Relaxed surfaces of SbGaFe4 (P-62m)

Miller indices refer to the conventional cell with roughly a = 9.1 Å, c = 4.2 Å. A slab's termination, or an adsorbate's site, needn't be the most stable one. Unless it was free, the lattice is the bulk crystal's, which may come from another functional.

A (10-10) slab (48 Fe, 12 Ga and 12 Sb atoms, net moment 124.2 μB), relaxed in r2SCAN:
72
Lattice="4.1589 0 0 0 18.1192 0 0 0 29.9717" pbc="T T F"
Ga 2.079 12.511 7.076
Sb 0 14.995 7.272
Fe 0 12.626 8.453
Fe 0 3.804 8.673
Fe 2.079 14.196 8.962
Fe 2.079 5.071 9.076
Sb 0 1.235 9.408
Sb 0 10.202 9.4
Fe 2.079 11.926 9.766
Fe 2.079 2.869 9.948
Ga 2.079 7.423 9.907
Fe 0 15.147 9.888
Ga 2.079 16.535 9.889
Fe 0 6.005 10.033
Fe 0 12.922 10.86
Fe 0 3.828 11.027
Fe 0 17.262 11.143
Fe 0 8.208 11.176
Fe 2.079 0.603 11.255
Fe 2.079 9.67 11.263
Fe 2.079 14.293 11.291
Fe 2.079 5.253 11.454
Fe 0 10.671 12.145
Fe 0 1.568 12.174
Ga 2.079 12.087 12.287
Ga 2.079 3.01 12.413
Fe 2.079 7.558 12.521
Fe 2.079 16.6 12.521
Sb 0 14.927 12.82
Sb 0 5.901 12.969
Fe 0 8.689 13.599
Fe 0 17.676 13.594
Fe 2.079 0.899 13.698
Fe 2.079 10.041 13.686
Sb 0 2.084 14.986
Ga 2.079 7.884 14.986
Sb 0 11.21 14.986
Ga 2.079 16.852 14.986
Fe 2.079 0.899 16.273
Fe 2.079 10.041 16.286
Fe 0 8.689 16.372
Fe 0 17.676 16.377
Sb 0 5.901 17.002
Sb 0 14.927 17.152
Fe 2.079 7.558 17.45
Fe 2.079 16.6 17.45
Ga 2.079 3.01 17.559
Ga 2.079 12.087 17.685
Fe 0 1.568 17.798
Fe 0 10.671 17.827
Fe 2.079 5.253 18.518
Fe 2.079 0.603 18.716
Fe 2.079 9.67 18.709
Fe 2.079 14.293 18.681
Fe 0 8.208 18.795
Fe 0 17.262 18.829
Fe 0 3.828 18.944
Fe 0 12.922 19.112
Fe 0 6.005 19.938
Fe 2.079 2.869 20.024
Ga 2.079 7.423 20.064
Fe 0 15.147 20.084
Ga 2.079 16.535 20.082
Fe 2.079 11.926 20.206
Sb 0 1.235 20.564
Sb 0 10.202 20.572
Fe 2.079 5.071 20.896
Fe 2.079 14.196 21.01
Fe 0 3.804 21.299
Fe 0 12.626 21.519
Sb 0 14.995 22.699
Ga 2.079 12.511 22.895

A (21-31) slab (60 Fe, 15 Ga and 15 Sb atoms, net moment 157.3 μB), relaxed in r2SCAN with the first 36 atoms held:
90
Lattice="9.9686 0 0 -0.6466 12.2818 0 0 0 26.9454" pbc="T T F"
Fe 2.486 0.059 11.14
Ga 4.044 2.098 11.146
Fe 6.145 0.609 11.429
Sb 4.02 10.586 11.686
Ga 7.514 11.424 11.748
Fe 6.278 3.075 11.945
Fe 7.718 5.17 11.969
Fe 8.338 1.669 12.16
Fe 9.766 3.748 12.211
Fe -0.516 9.889 12.203
Sb 7.576 7.886 12.382
Fe 0.426 0.107 12.562
Fe 2.028 2.054 12.647
Sb 2.285 4.791 12.749
Fe -0.089 6.238 12.712
Ga 1.455 8.288 12.715
Fe 1.646 10.816 13.115
Fe 3.914 0.492 13.174
Fe 4.221 2.967 13.554
Ga 5.779 5.006 13.561
Fe 7.88 3.517 13.844
Sb 6.401 1.212 14.101
Ga -0.073 2.05 14.162
Fe 8.013 5.983 14.36
Fe 9.453 8.078 14.383
Fe 1.866 0.515 14.617
Fe 0.104 4.576 14.574
Fe 1.532 6.656 14.626
Sb 9.311 10.794 14.796
Fe 2.161 3.015 14.976
Fe 3.763 4.962 15.062
Fe 1.646 9.146 15.126
Ga 3.19 11.196 15.13
Sb 4.02 7.699 15.163
Fe 4.028 1.442 15.53
Fe 5.649 3.4 15.589
Sb 4.776 1.883 7.344
Fe 3.985 11.533 7.45
Fe 5.876 9.861 7.714
Fe 6.81 0.288 7.836
Ga 7.842 2.575 7.811
Sb 8.288 11.014 7.753
Fe 8.079 8.247 8.147
Fe 8.11 5.09 8.377
Fe -0.048 6.835 8.39
Fe 0.267 9.434 8.688
Ga 1.83 11.377 8.72
Sb 2.313 7.677 9.028
Fe 3.851 9.722 9.126
Fe 4.466 0.27 9.52
Ga 5.758 8.181 9.481
Fe 8.244 0.69 9.712
Fe 6.179 2.056 9.68
Fe 5.874 11.098 9.75
Sb 5.859 4.868 9.904
Fe 7.666 6.792 9.991
Fe 7.917 9.547 10.139
Fe 8.214 3.398 10.244
Fe -0.273 11.3 10.237
Sb 0.567 1.861 10.344
Ga -0.185 5.374 10.316
Fe -0.101 7.97 10.593
Fe 1.666 9.762 10.728
Ga 7.471 7.977 15.845
Fe 5.925 5.894 16.026
Fe 9.613 6.437 16.287
Sb 8.151 4.152 16.56
Ga 1.636 4.973 16.637
Fe -0.225 8.933 16.705
Fe 1.148 11.099 16.733
Fe 3.626 3.569 16.921
Fe 1.798 7.457 17.024
Fe 3.327 9.551 17.061
Sb 1.929 1.469 17.282
Fe 3.844 6.012 17.382
Fe 5.482 8.03 17.374
Fe 3.565 11.983 17.474
Fe 5.775 4.292 17.831
Ga 5.183 1.853 17.871
Fe 7.47 6.456 17.866
Sb 5.83 10.83 17.881
Fe 7.613 9.004 18.14
Fe 1.495 9.306 18.567
Ga 9.332 10.634 18.647
Fe 1.621 11.708 18.913
Sb -0.299 7.35 18.954
Fe 5.411 6.306 19.146
Ga 3.357 7.76 19.131
Fe 3.661 10.268 19.342
Fe 5.632 8.728 19.598

A (11-21) slab (48 Fe, 12 Ga and 12 Sb atoms, net moment 126.2 μB), relaxed in r2SCAN with the first 28 atoms held:
72
Lattice="9.9686 0 0 -2.3817 9.6799 0 0 0 26.109" pbc="T T F"
Sb 0.549 0.701 10.984
Fe 8.145 2.111 11.31
Fe 0.104 8.413 11.31
Sb 5.841 3.79 11.401
Sb 2.285 6.578 11.401
Fe 7.718 5.774 11.727
Ga 5.779 7.373 11.67
Fe 3.763 8.874 11.727
Ga 4.044 0.706 11.824
Ga -0.28 4.096 11.824
Fe 8.338 0.038 12.699
Fe -1.955 8.105 12.699
Fe 6.278 1.453 12.842
Fe -0.089 6.444 12.842
Fe 2.028 0.29 13.267
Fe -0.203 2.039 13.267
Fe 7.718 3.477 13.387
Fe 1.532 8.325 13.387
Sb 2.285 2.915 14.048
Fe 4.221 0.947 14.373
Fe -0.089 4.325 14.373
Sb 7.576 6.004 14.465
Sb 4.02 8.791 14.465
Ga 7.514 9.587 14.733
Fe 7.88 1.408 14.791
Fe -0.516 7.988 14.791
Ga 5.779 2.92 14.888
Ga 1.455 6.309 14.888
Fe 5.936 5.528 7.288
Fe 3.95 7.085 7.288
Fe 7.872 4.006 7.518
Fe 2.009 8.601 7.518
Sb 6.382 8.143 7.784
Sb 4.318 1.465 8.058
Sb 0.391 4.543 8.058
Fe 8.304 6.315 8.305
Fe 4.148 9.572 8.305
Ga 3.873 4.941 8.605
Fe 5.812 3.439 8.729
Fe 1.951 6.466 8.729
Ga 7.928 1.912 8.78
Ga -0.038 8.155 8.78
Fe 6.271 5.834 9.616
Fe 4.167 7.483 9.616
Fe 8.204 4.195 9.83
Fe 2.113 8.968 9.83
Fe 7.857 7.798 10.202
Fe 5.695 9.492 10.202
Fe 5.96 1.259 10.316
Fe -0.201 6.089 10.316
Fe 2.133 0.645 15.733
Fe 0.116 2.225 15.733
Fe 7.99 3.7 15.862
Fe 1.684 8.643 15.862
Fe 3.766 2.638 16.314
Fe 1.662 4.287 16.314
Fe 5.797 0.82 16.406
Fe -0.589 5.825 16.406
Fe 5.894 3.318 17.363
Fe 1.814 6.516 17.363
Sb 4.119 5.255 17.482
Fe 3.64 0.67 17.64
Sb 8.14 1.542 17.583
Fe -0.219 3.695 17.64
Sb -0.448 8.273 17.583
Ga 1.622 2.069 17.856
Ga 7.575 4.863 18.146
Ga 2.912 8.517 18.146
Fe 5.779 1.229 18.69
Fe 3.852 2.883 18.724
Fe 1.879 4.429 18.724
Fe -0.187 5.906 18.69

A (0001) slab (36 Fe, 9 Ga and 9 Sb atoms, net moment 94.7 μB), relaxed in r2SCAN with the first 18 atoms held:
54
Lattice="9.0596 0 0 -4.5298 7.8458 0 0 0 24.6771" pbc="T T F"
Sb 2.609 0 11.299
Fe 5.144 1.307 11.299
Sb -1.305 2.26 11.299
Fe 3.09 2.738 11.299
Fe 5.356 3.801 11.299
Fe 0.826 4.045 11.299
Fe -1.44 5.108 11.299
Sb 3.225 5.586 11.299
Fe 0.614 6.539 11.299
Ga 5.887 0 13.378
Fe 3.719 1.417 13.378
Fe 5.972 2.512 13.378
Ga 1.586 2.747 13.378
Fe -0.632 3.93 13.378
Fe 3.898 3.916 13.378
Ga -2.944 5.099 13.378
Fe 1.443 5.333 13.378
Fe -0.81 6.429 13.378
Sb 3.036 0 6.776
Sb -1.518 2.629 6.776
Sb 3.012 5.217 6.776
Fe 5.302 1.338 7.265
Fe 3.038 2.585 7.265
Fe 0.72 3.923 7.265
Fe 5.249 3.923 7.265
Fe -1.492 5.261 7.265
Fe 0.773 6.508 7.265
Fe 3.741 1.345 9.215
Fe 6.024 2.568 9.215
Fe -0.706 3.913 9.215
Fe 3.824 3.933 9.215
Fe 1.494 5.278 9.215
Fe -0.788 6.501 9.215
Ga 6.01 0 9.282
Ga 1.525 2.641 9.282
Ga -3.005 5.205 9.282
Sb 2.519 0 15.459
Fe 5.114 1.29 15.458
Sb -1.259 2.181 15.459
Fe 3.09 2.772 15.458
Fe 5.385 3.784 15.458
Fe 0.855 4.062 15.458
Fe -1.44 5.074 15.458
Sb 3.27 5.664 15.459
Fe 0.585 6.556 15.458
Fe 3.651 1.413 17.445
Fe 6.01 2.456 17.445
Fe -0.602 3.869 17.445
Fe 3.928 3.977 17.445
Fe 1.481 5.39 17.445
Fe -0.878 6.433 17.445
Ga 5.68 0 17.853
Ga 1.69 2.927 17.853
Ga -2.84 4.919 17.853

A (10-10) slab (24 Fe, 6 Ga and 6 Sb atoms, net moment 61.8 μB), relaxed in r2SCAN with the first 11 atoms held:
36
Lattice="4.1589 0 0 0 9.0596 0 0 0 28.6646" pbc="T T F"
Sb 0 5.834 11.419
Fe 2.079 0.81 12.261
Fe 0 8.446 12.372
Sb 0 1.921 13.679
Ga 2.079 7.702 13.679
Fe 0 8.446 14.986
Fe 2.079 0.81 15.096
Sb 0 5.834 15.938
Fe 2.079 7.617 16.191
Fe 0 1.44 16.416
Ga 2.079 2.944 16.426
Fe 0 3.752 7.252
Fe 2.079 5.028 7.626
Sb 0 1.178 8.025
Fe 2.079 2.821 8.504
Ga 2.079 7.374 8.512
Fe 0 5.943 8.589
Fe 0 3.724 9.613
Fe 2.079 0.544 9.795
Fe 0 8.181 9.814
Fe 2.079 5.153 9.954
Fe 0 1.419 10.854
Ga 2.079 2.923 10.999
Fe 2.079 7.558 11.151
Fe 2.079 5.139 17.431
Fe 0 8.222 17.492
Fe 2.079 0.624 17.565
Fe 0 3.779 17.834
Fe 0 6.047 18.755
Ga 2.079 7.444 18.783
Fe 2.079 2.904 19.03
Sb 0 1.186 19.282
Fe 2.079 5.176 19.752
Fe 0 3.595 20.289
Sb 0 6.002 21.397
Ga 2.079 3.516 21.654

A (10-11) slab (36 Fe, 9 Ga and 9 Sb atoms, net moment 95.7 μB), relaxed in r2SCAN with the first 24 atoms held:
54
Lattice="9.0596 0 0 4.5298 8.8799 0 0 0 25.865" pbc="T T F"
Fe 5.144 0.793 10.815
Ga 10.646 5.349 10.753
Fe 5.972 5.142 10.863
Sb 12.285 8.831 11.261
Fe 3.719 4.174 11.376
Fe 7.62 8.409 11.485
Ga 5.887 2.922 12.04
Fe 9.886 7.469 11.983
Fe 5.356 7.254 12.097
Fe 12.149 6.314 12.595
Fe 3.719 1.669 12.703
Sb 7.755 5.892 12.819
Fe 5.972 0.702 13.216
Ga 1.586 0.494 13.326
Fe 5.144 5.05 13.265
Sb 2.609 3.896 13.877
Fe 8.427 8.342 13.874
Fe 12.957 8.329 13.88
Ga 10.646 7.297 14.428
Fe 5.144 2.741 14.489
Fe 5.972 7.089 14.538
Sb 7.755 1.899 14.935
Fe 3.719 6.122 15.05
Fe 3.09 1.477 15.159
Fe 9.873 7.682 7.303
Sb 12.125 6.345 7.381
Fe 7.566 6.503 7.872
Ga 5.656 1.047 8.297
Fe 9.765 5.48 8.418
Fe 5.305 5.404 8.478
Sb 7.577 3.974 8.724
Fe 3.098 4.305 9.08
Fe 8.366 8.39 9.147
Fe 10.665 7.612 9.498
Fe 5.269 3.073 9.588
Ga 6.076 7.518 9.63
Sb 2.76 1.892 10.069
Fe 3.871 6.435 10.148
Fe 8.36 6.273 10.232
Fe 5.367 0.52 15.636
Ga 5.913 4.867 15.742
Fe 0.79 0.36 15.791
Fe 12.084 8.273 16.237
Fe 3.687 3.883 16.335
Sb 7.776 7.897 16.592
Fe 6.086 2.657 16.777
Fe 5.211 7.006 16.85
Ga 1.717 2.725 17.123
Fe 4.023 1.573 17.389
Fe 8.556 1.629 17.503
Sb 11.91 5.923 17.677
Fe 1.573 0.462 18.052
Ga 6.285 0.717 18.199
Fe 12.881 8.265 18.441

A (31-40) slab (60 Fe, 15 Ga and 15 Sb atoms, net moment 156.7 μB), relaxed in r2SCAN with the first 47 atoms held:
90
Lattice="4.1589 0 0 0 32.6648 0 0 0 28.6572" pbc="T T F"
Fe 2.079 27.941 11.419
Ga 2.079 11.874 11.492
Fe 2.079 2.393 11.734
Fe 0 24.041 11.683
Ga 2.079 25.503 12.034
Sb 0 15.056 12.279
Fe 0 30.891 12.282
Fe 2.079 32.335 12.521
Fe 0 5.137 12.645
Fe 0 21.704 12.578
Fe 2.079 23.113 12.813
Fe 0 12.282 12.939
Ga 2.079 6.595 13.016
Fe 0 2.682 13.134
Sb 0 9.518 13.237
Sb 0 28.192 13.202
Fe 2.079 13.638 13.389
Fe 2.079 29.983 13.385
Fe 2.079 4.07 13.595
Ga 2.079 20.668 13.668
Fe 0 0.171 13.859
Fe 2.079 11.188 13.91
Ga 2.079 1.633 14.21
Fe 0 7.021 14.458
Sb 0 23.85 14.455
Fe 2.079 8.464 14.697
Fe 0 13.932 14.822
Fe 0 30.498 14.754
Fe 2.079 31.907 14.989
Fe 0 21.076 15.115
Ga 2.079 15.389 15.192
Fe 0 11.477 15.31
Sb 0 4.322 15.378
Sb 0 18.312 15.413
Fe 2.079 6.113 15.561
Fe 2.079 22.432 15.565
Fe 2.079 12.865 15.771
Ga 2.079 29.463 15.844
Fe 0 8.965 16.035
Fe 2.079 19.982 16.087
Ga 2.079 10.427 16.386
Fe 0 15.815 16.634
Sb 0 32.645 16.632
Fe 0 6.628 16.93
Fe 2.079 17.259 16.873
Fe 0 22.726 16.998
Fe 2.079 8.037 17.165
Ga 2.079 27.068 7.039
Sb 0 29.539 7.843
Fe 0 26.937 8.428
Ga 2.079 21.299 8.739
Sb 0 24.332 8.866
Ga 2.079 3.32 9.25
Fe 2.079 28.408 9.207
Fe 2.079 25.982 9.51
Fe 0 21.947 10.11
Sb 0 6.06 10.158
Fe 2.079 23.348 10.453
Fe 0 29.078 10.45
Fe 0 3.442 10.728
Fe 0 26.634 10.834
Ga 2.079 30.445 10.792
Sb 0 0.735 11.056
Sb 0 19.409 11.11
Fe 2.079 20.977 11.231
Fe 2.079 4.778 11.298
Ga 2.079 24.187 17.323
Fe 0 29.82 17.381
Sb 0 13.056 17.579
Fe 2.079 14.785 17.627
Fe 0 20.268 17.566
Sb 0 27.085 17.571
Fe 2.079 31.236 17.571
Fe 2.079 21.62 17.949
Fe 0 17.813 18.211
Fe 2.079 28.599 18.349
Ga 2.079 19.201 18.646
Fe 0 24.651 18.621
Fe 0 15.41 18.934
Fe 0 31.549 19.046
Fe 2.079 16.743 19.129
Fe 2.079 26.008 19.144
Fe 0 29.152 19.733
Sb 0 21.991 19.76
Fe 2.079 30.465 19.811
Fe 2.079 23.695 19.856
Fe 0 26.79 20.361
Fe 0 24.483 20.949
Ga 2.079 28.169 20.905
Fe 2.079 25.717 21.492

A (30-31) slab (60 Fe, 15 Ga and 15 Sb atoms, net moment 158 μB), relaxed in r2SCAN with the first 36 atoms held:
90
Lattice="9.0596 0 0 4.5298 14.7384 0 0 0 26.6458" pbc="T T F"
Sb 7.755 5.838 11.568
Fe 7.62 0.801 11.765
Fe 12.779 13.077 11.776
Fe 3.898 3.196 11.863
Fe 8.427 3.189 11.875
Sb 11.669 10.562 11.869
Fe 3.09 5.584 11.973
Fe 3.719 8.047 11.962
Sb 3.225 0.547 12.17
Ga 6.116 2.567 12.864
Fe 5.356 5.018 12.873
Fe 5.972 7.464 12.889
Fe 0.614 0.04 12.976
Fe 5.144 9.866 12.975
Ga 5.887 12.322 12.976
Fe 1.443 2.442 13.063
Fe 9.886 4.888 13.079
Ga 10.646 7.339 13.088
Sb 7.755 9.359 13.782
Fe 8.249 1.859 13.99
Fe 7.62 4.322 13.979
Fe 3.898 6.717 14.077
Fe 8.427 6.71 14.089
Sb 11.669 14.082 14.083
Fe 3.09 9.104 14.186
Fe 3.719 11.568 14.176
Sb 3.225 4.067 14.384
Ga 6.116 6.087 15.078
Fe 5.356 8.538 15.087
Fe 5.972 10.985 15.103
Ga 1.357 1.104 15.19
Fe 9.674 3.56 15.19
Fe 5.144 13.387 15.189
Fe 10.502 5.962 15.277
Fe 9.886 8.409 15.293
Ga 10.646 10.86 15.302
Sb 12.086 13.173 7.209
Sb 3.135 3.562 7.416
Fe 7.708 13.502 7.658
Fe 3.936 1.094 7.838
Ga 5.702 5.342 8.392
Fe 6.107 0.26 8.553
Ga 1.579 0.396 8.6
Fe 5.404 2.914 8.554
Fe 5.448 10.271 8.561
Fe 5.313 12.744 8.555
Fe 9.873 12.674 8.609
Fe 5.013 7.724 8.744
Sb 7.817 2.26 9.301
Sb 7.613 11.584 9.511
Sb 2.631 6.947 9.62
Fe 12.245 11.963 9.569
Fe 12.939 14.378 9.665
Fe 2.993 2.085 9.758
Fe 3.607 9.442 9.792
Fe 8.407 14.26 9.789
Fe 3.822 4.43 9.91
Fe 5.296 1.54 10.565
Fe 6.106 3.933 10.653
Fe 5.167 6.376 10.75
Ga 5.932 8.837 10.735
Fe 0.821 1.347 10.847
Fe 5.184 11.253 10.781
Fe 6.028 13.6 10.803
Ga 10.628 13.753 10.765
Ga 1.574 3.829 10.858
Sb 7.829 12.951 15.729
Fe 8.255 5.473 16.101
Fe 8.132 0.507 16.235
Fe 7.59 7.884 16.16
Fe 8.397 10.356 16.191
Fe 3.895 10.22 16.344
Fe 12.145 12.621 16.304
Sb 7.216 2.945 16.362
Sb 3.248 7.565 16.637
Fe 5.378 12.025 17.249
Fe 6.289 14.538 17.168
Fe 9.714 7.044 17.292
Ga 6.13 9.58 17.349
Fe 9.613 2.004 17.387
Fe 10.719 9.559 17.393
Fe 9.863 11.96 17.4
Ga 10.016 4.494 17.574
Ga 10.815 14.345 17.701
Fe 8.462 9.05 18.099
Fe 13.278 13.957 18.129
Fe 7.599 11.497 18.243
Fe 8.491 13.77 18.212
Sb 12.142 11.4 18.756
Ga 6.303 13.366 19.31

A (21-30) slab (48 Fe, 12 Ga and 12 Sb atoms, net moment 125.1 μB), relaxed in r2SCAN with the first 35 atoms held:
72
Lattice="4.1589 0 0 0 23.9694 0 0 0 28.4776" pbc="T T F"
Fe 0 15.097 11.4
Fe 2.079 19.005 11.492
Sb 0 0.493 11.629
Fe 0 3.272 11.584
Ga 2.079 16.521 11.883
Fe 0 12.688 12.079
Fe 2.079 4.582 12.154
Fe 2.079 14.07 12.441
Fe 2.079 2.095 12.452
Fe 0 21.865 12.619
Fe 2.079 23.281 12.987
Ga 2.079 11.558 13.071
Sb 0 19.093 13.29
Fe 0 4.745 13.608
Fe 2.079 20.86 13.634
Fe 0 2.256 13.871
Ga 2.079 6.162 14.109
Sb 0 14.656 14.144
Fe 0 23.658 14.365
Fe 2.079 3.596 14.457
Fe 0 11.833 14.549
Sb 0 9.054 14.595
Ga 2.079 1.113 14.848
Fe 0 21.249 15.045
Fe 2.079 13.143 15.12
Fe 2.079 10.655 15.417
Fe 2.079 22.631 15.407
Fe 0 6.456 15.584
Fe 2.079 7.872 15.953
Ga 2.079 20.119 16.036
Sb 0 3.684 16.255
Fe 2.079 5.452 16.6
Fe 0 13.305 16.573
Fe 0 10.816 16.837
Ga 2.079 14.723 17.075
Ga 2.079 18.534 7.049
Sb 0 20.921 8.076
Ga 2.079 12.638 8.219
Fe 0 18.277 8.414
Sb 0 15.644 8.621
Fe 2.079 19.676 9.332
Fe 2.079 17.232 9.411
Fe 0 13.154 9.65
Ga 2.079 3.207 10.064
Fe 2.079 14.52 10.112
Sb 0 10.536 10.41
Fe 0 20.227 10.631
Fe 2.079 12.089 10.674
Fe 0 17.758 10.789
Ga 2.079 21.557 11.095
Sb 0 5.957 11.231
Sb 0 23.289 17.113
Fe 0 8.328 17.326
Fe 2.079 12.151 17.402
Sb 0 17.586 17.413
Fe 0 20.371 17.565
Fe 0 5.922 17.879
Ga 2.079 9.69 17.89
Fe 2.079 21.764 17.909
Fe 2.079 7.257 18.244
Fe 2.079 19.045 18.282
Fe 0 15.058 18.584
Fe 2.079 16.554 18.759
Sb 0 12.189 19.244
Fe 2.079 13.893 19.418
Fe 0 21.842 19.415
Fe 0 19.322 19.79
Fe 2.079 20.647 20.021
Fe 0 16.861 20.259
Fe 0 14.385 20.847
Ga 2.079 18.25 20.857
Fe 2.079 15.715 20.966

A (20-21) slab (48 Fe, 12 Ga and 12 Sb atoms, net moment 126.5 μB), relaxed in r2SCAN with the first 29 atoms held:
72
Lattice="9.0596 0 0 4.5298 11.4342 0 0 0 27.3005" pbc="T T F"
Fe 5.144 5.154 11.34
Sb 7.755 10.626 11.599
Fe 8.427 1.842 11.821
Fe 3.898 1.851 11.811
Ga 5.887 7.563 11.816
Sb 7.755 4.5 12.033
Fe 5.144 9.973 12.292
Fe 3.09 4.172 12.381
Ga 6.116 1.04 12.672
Fe 1.443 0.878 12.842
Fe 3.719 6.591 12.847
Fe 5.356 3.442 13.155
Sb 11.669 9.076 13.243
Fe 9.886 3.275 13.332
Fe 8.249 0.127 13.639
Fe 5.972 5.839 13.644
Ga 10.646 5.678 13.815
Fe 7.62 2.546 14.105
Fe 5.144 8.179 14.194
Sb 3.225 2.218 14.453
Fe 3.898 4.876 14.665
Fe 8.427 4.867 14.675
Ga 5.887 10.589 14.67
Sb 7.755 7.525 14.887
Fe 9.674 1.564 15.146
Fe 3.09 7.197 15.235
Ga 6.116 4.065 15.525
Fe 10.502 3.904 15.696
Fe 12.779 9.616 15.701
Fe 3.952 0.369 7.576
Ga 6.319 10.709 8.181
Fe 10.684 10.905 8.282
Fe 5.289 2.126 8.627
Ga 5.613 4.643 8.86
Sb 7.819 1.346 9.092
Fe 8.584 10.001 9.109
Fe 4.091 10.013 9.242
Fe 5.052 7.038 9.488
Fe 3.01 1.097 9.567
Ga 10.753 9.044 9.844
Fe 3.789 3.425 10.085
Fe 6.16 9.213 10.072
Fe 5.307 0.404 10.313
Sb 2.663 5.983 10.318
Fe 0.815 0.275 10.504
Fe 6.104 2.808 10.768
Ga 1.569 2.678 10.926
Fe 3.668 8.324 10.965
Fe 12.088 10.942 11.228
Fe 5.285 6.505 16.031
Sb 7.297 0.757 16.218
Fe 9.806 6.269 16.266
Fe 8.262 3.313 16.388
Ga 10.6 8.727 16.524
Fe 5.967 8.878 16.567
Fe 7.51 5.601 16.942
Fe 5.28 11.207 17.068
Sb 3.199 5.259 17.365
Fe 8.359 8.039 17.438
Ga 1.039 2.095 17.697
Fe 3.822 7.842 17.661
Fe 12.172 10.203 17.897
Fe 9.797 4.527 17.953
Sb 7.541 10.675 18.169
Ga 6.06 6.967 18.454
Fe 10.566 7.132 18.511
Fe 9.799 9.476 18.814
Fe 5.292 9.342 18.893
Sb 7.532 3.676 18.965
Fe 8.389 6.155 19.065
Fe 7.661 8.45 19.646
Sb 11.99 8.762 20.125

A (31-40) slab (60 Fe, 15 Ga and 15 Sb atoms, net moment 155.5 μB), relaxed in r2SCAN with the first 50 atoms held:
90
Lattice="4.1589 0 0 0 32.6648 0 0 0 28.8523" pbc="T T F"
Fe 0 12.282 11.492
Ga 2.079 6.595 11.569
Fe 0 2.682 11.686
Sb 0 9.518 11.79
Sb 0 28.192 11.755
Fe 2.079 13.638 11.941
Fe 2.079 29.983 11.937
Fe 2.079 4.07 12.148
Ga 2.079 20.668 12.221
Fe 0 0.171 12.411
Fe 2.079 11.188 12.463
Ga 2.079 1.633 12.763
Fe 0 7.021 13.011
Sb 0 23.85 13.008
Fe 2.079 8.464 13.249
Fe 0 30.498 13.307
Fe 0 13.932 13.374
Fe 2.079 31.907 13.542
Ga 2.079 15.389 13.745
Fe 0 21.076 13.668
Sb 0 4.322 13.931
Fe 0 11.477 13.862
Sb 0 18.312 13.966
Fe 2.079 6.113 14.113
Fe 2.079 22.432 14.117
Fe 2.079 12.865 14.324
Ga 2.079 29.463 14.397
Fe 0 8.965 14.587
Fe 2.079 19.982 14.639
Ga 2.079 10.427 14.939
Fe 0 15.815 15.187
Sb 0 32.645 15.184
Fe 2.079 17.259 15.425
Fe 0 6.628 15.483
Fe 0 22.726 15.55
Fe 2.079 8.037 15.718
Fe 0 29.87 15.844
Ga 2.079 24.183 15.921
Fe 0 20.271 16.038
Sb 0 13.116 16.107
Sb 0 27.107 16.142
Fe 2.079 14.907 16.29
Fe 2.079 31.227 16.293
Fe 2.079 21.659 16.5
Ga 2.079 5.592 16.573
Fe 0 17.76 16.763
Fe 2.079 28.776 16.815
Ga 2.079 19.222 17.115
Sb 0 8.774 17.36
Fe 0 24.61 17.363
Fe 0 27.232 7.167
Sb 0 24.501 7.252
Fe 2.079 28.405 7.842
Fe 2.079 26.054 8.073
Fe 0 22.155 8.661
Fe 2.079 23.622 8.775
Fe 0 28.984 9.061
Ga 2.079 30.412 9.329
Fe 0 26.546 9.421
Fe 0 3.417 9.48
Sb 0 0.698 9.553
Fe 2.079 4.693 9.92
Fe 2.079 21.516 9.86
Fe 2.079 27.883 10.125
Fe 0 23.965 10.164
Fe 2.079 2.234 10.325
Ga 2.079 25.481 10.586
Fe 0 30.902 10.772
Fe 2.079 32.293 11.062
Fe 0 5.19 11.242
Fe 0 21.713 11.198
Fe 2.079 23.2 11.476
Fe 2.079 26.066 17.446
Fe 0 31.732 17.649
Fe 0 15.173 17.721
Fe 2.079 16.83 17.723
Ga 2.079 0.269 18.317
Sb 0 21.805 18.273
Fe 0 29.027 18.276
Fe 2.079 23.547 18.425
Fe 2.079 30.368 18.534
Ga 2.079 14.548 18.905
Fe 0 26.645 18.905
Sb 0 17.193 19.394
Ga 2.079 28.022 19.367
Fe 2.079 25.566 19.7
Fe 0 23.923 19.791
Sb 0 30.957 20.158
Ga 2.079 23.449 21.095
Sb 0 25.952 21.478

A (11-20) slab (36 Fe, 9 Ga and 9 Sb atoms, net moment 93.9 μB), relaxed in r2SCAN with the first 23 atoms held:
54
Lattice="4.1589 0 0 0 15.6917 0 0 0 27.7259" pbc="T T F"
Ga 2.079 7.846 11.441
Fe 2.079 5.333 11.526
Fe 2.079 10.358 11.526
Ga 2.079 2.747 11.67
Ga 2.079 12.944 11.67
Sb 0 0 12.693
Fe 0 2.738 13.173
Fe 0 12.954 13.173
Sb 0 5.586 13.309
Sb 0 10.105 13.309
Fe 2.079 1.417 13.803
Fe 2.079 14.274 13.803
Fe 2.079 3.916 13.981
Fe 2.079 11.776 13.981
Fe 0 1.307 15.227
Fe 0 14.385 15.227
Fe 0 3.801 15.439
Fe 0 11.891 15.439
Ga 2.079 0 15.971
Fe 2.079 2.512 16.056
Fe 2.079 13.179 16.056
Ga 2.079 5.099 16.2
Ga 2.079 10.593 16.2
Ga 2.079 4.722 7.102
Ga 2.079 10.97 7.102
Sb 0 7.846 7.97
Fe 0 5.237 8.439
Fe 0 10.454 8.439
Sb 0 2.58 8.715
Sb 0 13.112 8.715
Fe 2.079 6.513 9.124
Fe 2.079 9.179 9.124
Fe 2.079 4.142 9.563
Fe 2.079 11.55 9.563
Fe 0 6.435 10.559
Fe 0 9.256 10.559
Fe 0 3.964 10.971
Fe 0 11.728 10.971
Sb 0 7.846 17.071
Fe 0 5.137 17.749
Fe 0 10.555 17.749
Sb 0 2.184 17.858
Sb 0 13.508 17.858
Fe 2.079 6.578 18.193
Fe 2.079 9.113 18.193
Fe 2.079 3.834 18.349
Fe 2.079 11.858 18.349
Fe 0 6.593 19.73
Fe 0 9.099 19.73
Fe 0 4.042 19.844
Fe 0 11.649 19.844
Fe 2.079 5.335 20.204
Fe 2.079 10.357 20.204
Ga 2.079 7.846 20.575
